Relaxed surfaces of NaZr2N3 (Immm)

Miller indices refer to the conventional cell with roughly a = 3.2 Å, b = 4.5 Å, c = 10.0 Å. A slab's termination, or an adsorbate's site, needn't be the most stable one. Unless it was free, the lattice is the bulk crystal's, which may come from another functional.

A (010) slab (15 N, 5 Na and 10 Zr atoms), relaxed in PBEsol:
30
Lattice="3.2412 0 0 0 9.9825 0 0 0 23.9643" pbc="T T F"
Na 0 0 7.21
N 1.621 4.991 7.441
N 1.621 2 7.599
N 1.621 7.982 7.599
Zr 0 3.37 7.655
Zr 0 6.612 7.655
N 0 0 9.695
Zr 1.621 1.593 9.696
N 0 3.094 9.731
N 0 6.889 9.731
Zr 1.621 8.39 9.696
Na 1.621 4.991 9.757
Na 0 0 11.982
N 1.621 1.943 11.982
Zr 0 3.357 11.982
N 1.621 4.991 11.982
Zr 0 6.625 11.982
N 1.621 8.04 11.982
N 0 3.094 14.233
Na 1.621 4.991 14.207
N 0 6.889 14.233
N 0 0 14.27
Zr 1.621 1.593 14.268
Zr 1.621 8.39 14.268
Zr 0 3.37 16.31
Zr 0 6.612 16.31
N 1.621 2 16.365
N 1.621 7.982 16.365
N 1.621 4.991 16.524
Na 0 0 16.755

A (011) slab (24 N, 8 Na and 16 Zr atoms), relaxed in PBEsol:
48
Lattice="5.7063 0 0 -1.8411 6.2156 0 0 0 31.3556" pbc="T T F"
Na 3.442 6.08 7.346
N 3.495 1.003 8.427
N 2.555 4.169 8.427
Zr 1.949 2.276 9.022
Zr 0.987 5.353 9.102
N 0.804 0.241 9.439
N -0.082 3.356 9.535
Zr 4.747 1.422 10.119
Zr 3.823 4.496 10.144
N 2.949 2.562 10.794
N 2.026 5.671 10.842
Na 1.711 0.523 11.597
Na 0.808 3.603 11.625
N -0.392 1.575 12.377
N -1.316 4.68 12.37
Zr 3.61 2.759 12.978
Zr 2.679 5.865 12.954
N 2.636 0.784 13.629
N 1.725 3.888 13.642
Zr 0.758 1.912 14.297
Zr -0.161 5.026 14.303
N 4.749 3.096 14.877
N 3.836 6.208 14.891
Na 3.521 1.038 15.674
Na 2.6 4.155 15.681
N 1.372 2.097 16.479
N 0.443 5.201 16.465
Zr 0.576 0.168 17.053
Zr -0.344 3.281 17.059
N 4.396 1.305 17.714
N 3.485 4.41 17.727
Zr 2.511 2.435 18.378
Zr 1.6 5.544 18.402
N 1.731 0.514 18.986
N 0.806 3.618 18.978
Na -0.394 1.591 19.73
Na -1.296 4.67 19.759
N 2.254 5.738 20.513
N 3.172 2.631 20.561
Zr 2.298 0.697 21.212
Zr 1.373 3.772 21.236
N 0.496 1.838 21.82
N -0.389 4.953 21.917
Zr 4.172 2.918 22.333
Zr 3.292 6.056 22.254
N 3.566 1.024 22.928
N 2.625 4.19 22.928
Na 0.838 5.329 24.01
